Relaxed structures: Fm-3m RbBr(100) on P4/nmm Bi2OS2(001)

5 cells of RbBr(100) on 8 of Bi2OS2(001), with [031] along [110]; the film is strained by +3.1% and +3.1% in the plane and −0.5% along its normal. The learned potential PET-MAD placed the film on the substrate, for up to three pairs of terminations. DFT then relaxed up to 6 Å on each side of the interface, with the rest of the substrate held and the rest of the film rigid, and the same atoms of each slab alone.

The interface (64 Bi, 30 Br, 32 O, 30 Rb and 64 S atoms), relaxed in r2SCAN+rVV10:
220
Lattice="7.9017 7.9017 0 -7.9017 7.9017 0 0 0 60.48" pbc="T T F"
S 0.004 1.979 7.631
S -3.947 5.93 7.631
S 0.004 5.93 7.631
S 3.955 5.93 7.631
S -3.947 9.881 7.631
S 0.004 9.881 7.631
S 3.955 9.881 7.631
S 0.004 13.832 7.631
Bi -1.984 3.952 7.975
Bi 1.967 3.952 7.975
Bi -5.934 7.903 7.975
Bi -1.984 7.903 7.975
Bi 1.967 7.903 7.975
Bi 5.918 7.903 7.975
Bi -1.984 11.854 7.975
Bi 1.967 11.854 7.975
S -1.975 3.952 10.46
S 1.976 3.952 10.46
S -5.926 7.903 10.46
S -1.975 7.903 10.46
S 1.976 7.903 10.46
S 5.927 7.903 10.46
S -1.975 11.854 10.46
S 1.976 11.854 10.46
Bi 0 1.975 11.795
Bi -3.951 5.926 11.795
Bi 0 5.926 11.795
Bi 3.951 5.926 11.795
Bi -3.951 9.877 11.795
Bi 0 9.877 11.795
Bi 3.951 9.877 11.795
Bi 0 13.828 11.795
O 0 0 13.05
O -1.975 1.975 13.05
O 1.975 1.975 13.05
O -3.951 3.951 13.05
O 0 3.951 13.05
O 3.951 3.951 13.05
O -5.926 5.926 13.05
O -1.975 5.926 13.05
O 1.975 5.926 13.05
O 5.926 5.926 13.05
O -3.951 7.902 13.05
O 0 7.902 13.05
O 3.951 7.902 13.05
O -1.975 9.877 13.05
O 1.975 9.877 13.05
O 0 11.852 13.05
Bi -1.975 3.951 14.305
Bi 1.975 3.951 14.305
Bi -5.926 7.902 14.305
Bi -1.975 7.902 14.305
Bi 1.975 7.902 14.305
Bi 5.926 7.902 14.305
Bi -1.975 11.852 14.305
Bi 1.975 11.852 14.305
S 0 1.975 15.656
S -3.951 5.926 15.656
S 0 5.926 15.656
S 3.951 5.926 15.656
S -3.951 9.877 15.656
S 0 9.877 15.656
S 3.951 9.877 15.656
S 0 13.828 15.656
Bi 0 1.975 18.16
Bi -3.951 5.926 18.16
Bi 0 5.926 18.16
Bi 3.951 5.926 18.16
Bi -3.951 9.877 18.16
Bi 0 9.877 18.16
Bi 3.951 9.877 18.16
Bi 0 13.828 18.16
S -1.975 3.951 18.521
S 1.975 3.951 18.521
S -5.926 7.902 18.521
S -1.975 7.902 18.521
S 1.975 7.902 18.521
S 5.926 7.902 18.521
S -1.975 11.852 18.521
S 1.975 11.852 18.521
S 0 1.975 21.499
S -3.951 5.926 21.499
S 0 5.926 21.499
S 3.951 5.926 21.499
S -3.951 9.877 21.499
S 0 9.877 21.499
S 3.951 9.877 21.499
S 0 13.828 21.499
Bi -1.975 3.951 21.86
Bi 1.975 3.951 21.86
Bi -5.926 7.902 21.86
Bi -1.975 7.902 21.86
Bi 1.975 7.902 21.86
Bi 5.926 7.902 21.86
Bi -1.975 11.852 21.86
Bi 1.975 11.852 21.86
S -1.975 3.951 24.364
S 1.975 3.951 24.364
S -5.926 7.902 24.364
S -1.975 7.902 24.364
S 1.975 7.902 24.364
S 5.926 7.902 24.364
S -1.975 11.852 24.364
S 1.975 11.852 24.364
Bi 0 1.975 25.715
Bi -3.951 5.926 25.715
Bi 0 5.926 25.715
Bi 3.951 5.926 25.715
Bi -3.951 9.877 25.715
Bi 0 9.877 25.715
Bi 3.951 9.877 25.715
Bi 0 13.828 25.715
O 0 0 26.97
O -1.975 1.975 26.97
O 1.975 1.975 26.97
O -3.951 3.951 26.97
O 0 3.951 26.97
O 3.951 3.951 26.97
O -5.926 5.926 26.97
O -1.975 5.926 26.97
O 1.975 5.926 26.97
O 5.926 5.926 26.97
O -3.951 7.902 26.97
O 0 7.902 26.97
O 3.951 7.902 26.97
O -1.975 9.877 26.97
O 1.975 9.877 26.97
O 0 11.852 26.97
Bi -1.975 3.951 28.225
Bi 1.975 3.951 28.225
Bi -5.926 7.902 28.225
Bi -1.975 7.902 28.225
Bi 1.975 7.902 28.225
Bi 5.926 7.902 28.225
Bi -1.975 11.852 28.225
Bi 1.975 11.852 28.225
S 3.921 5.933 29.528
S -3.958 9.848 29.527
S 0.03 9.869 29.526
S 0.008 13.858 29.527
S -0.014 1.963 29.606
S -3.937 5.941 29.605
S 0.013 5.914 29.605
S 3.937 9.892 29.606
Bi 3.92 5.901 32
Bi -3.929 9.853 31.998
Bi 0.017 9.911 31.997
S -1.963 11.851 32.042
Bi -0.038 13.852 31.998
Bi -0.026 1.939 32.111
Bi 0.035 5.911 32.11
Bi -3.935 5.969 32.11
Bi 3.907 9.903 32.111
S 2.011 3.84 32.391
S -1.965 3.948 32.447
S -5.914 7.903 32.419
S -1.854 7.923 32.394
S 1.988 7.897 32.42
S 5.833 7.875 32.385
S 1.968 11.958 32.389
Br -0.328 0.868 35.731
Br 1.116 5.588 35.731
Br -3.605 7.032 35.731
Br 2.851 10.213 35.732
Rb 4.403 7.152 35.758
Rb -0.433 8.65 35.761
Rb -5.168 10.32 35.76
Br -1.965 11.853 35.807
Rb 1.236 13.384 35.759
Rb -1.968 3.95 35.864
Br 4.36 7.111 39.147
Br -0.396 8.681 39.149
Br -5.134 10.274 39.148
Br 1.197 13.42 39.148
Rb -0.379 0.783 39.158
Br -1.969 3.945 39.206
Rb 1.193 5.534 39.158
Rb -3.559 7.106 39.158
Rb 2.77 10.256 39.159
Rb -1.969 11.847 39.178
Br -0.385 0.781 42.57
Rb -1.965 3.942 42.57
Br 1.195 5.522 42.57
Br -3.546 7.103 42.57
Rb 4.356 7.103 42.57
Rb -0.385 8.683 42.57
Rb -5.126 10.263 42.57
Br 2.776 10.263 42.57
Br -1.965 11.844 42.57
Rb 1.195 13.424 42.57
Rb -0.385 0.781 45.982
Br -1.965 3.942 45.982
Rb 1.195 5.522 45.982
Rb -3.546 7.103 45.982
Br 4.356 7.103 45.982
Br -0.385 8.683 45.982
Br -5.126 10.263 45.982
Rb 2.776 10.263 45.982
Rb -1.965 11.844 45.982
Br 1.195 13.424 45.982
Br -0.391 0.781 49.401
Rb -1.953 3.951 49.408
Br 1.189 5.522 49.401
Br -3.552 7.103 49.401
Rb 4.368 7.112 49.408
Rb -0.373 8.692 49.408
Rb -5.114 10.272 49.408
Br 2.769 10.263 49.401
Br -1.972 11.844 49.401
Rb 1.207 13.433 49.408
Rb -0.384 0.782 52.804
Br -1.966 3.942 52.807
Rb 1.196 5.523 52.804
Rb -3.545 7.103 52.804
Br 4.355 7.102 52.807
Br -0.386 8.683 52.807
Br -5.127 10.263 52.807
Rb 2.776 10.264 52.804
Rb -1.965 11.844 52.804
Br 1.195 13.424 52.807

The strained slab of Fm-3m RbBr(100) alone (30 Br and 30 Rb atoms), relaxed in r2SCAN+rVV10:
60
Lattice="7.9017 7.9017 0 -7.9017 7.9017 0 0 0 30.24" pbc="T T F"
Br -0.38 0.786 6.59
Rb -1.963 3.943 6.591
Br 1.203 5.526 6.589
Br -3.548 7.107 6.586
Rb 4.362 7.106 6.592
Rb -0.375 8.677 6.591
Rb -5.115 10.26 6.596
Br 2.778 10.265 6.583
Br -1.959 11.852 6.588
Rb 1.191 13.416 6.591
Rb -0.375 0.774 9.982
Br -1.961 3.949 9.985
Rb 1.204 5.505 9.983
Rb -3.539 7.094 9.98
Br 4.363 7.099 9.991
Br -0.382 8.675 9.988
Br -5.12 10.264 9.992
Rb 2.782 10.251 9.986
Rb -1.957 11.84 9.983
Br 1.201 13.419 9.99
Br -0.382 0.778 13.42
Rb -1.963 3.939 13.42
Br 1.198 5.519 13.42
Br -3.543 7.099 13.42
Rb 4.359 7.099 13.42
Rb -0.382 8.68 13.42
Rb -5.123 10.26 13.42
Br 2.778 10.26 13.42
Br -1.963 11.84 13.42
Rb 1.198 13.421 13.42
Rb -0.382 0.778 16.832
Br -1.963 3.939 16.832
Rb 1.198 5.519 16.832
Rb -3.543 7.099 16.832
Br 4.359 7.099 16.832
Br -0.382 8.68 16.832
Br -5.123 10.26 16.832
Rb 2.778 10.26 16.832
Rb -1.963 11.84 16.832
Br 1.198 13.421 16.832
Br -0.389 0.778 20.252
Rb -1.951 3.948 20.258
Br 1.192 5.519 20.252
Br -3.549 7.099 20.252
Rb 4.371 7.109 20.258
Rb -0.37 8.689 20.258
Rb -5.111 10.269 20.258
Br 2.772 10.26 20.252
Br -1.969 11.84 20.252
Rb 1.21 13.43 20.258
Rb -0.382 0.779 23.655
Br -1.963 3.938 23.657
Rb 1.198 5.52 23.655
Rb -3.543 7.1 23.655
Br 4.358 7.099 23.657
Br -0.383 8.679 23.657
Br -5.124 10.26 23.657
Rb 2.779 10.261 23.655
Rb -1.962 11.841 23.655
Br 1.197 13.42 23.657
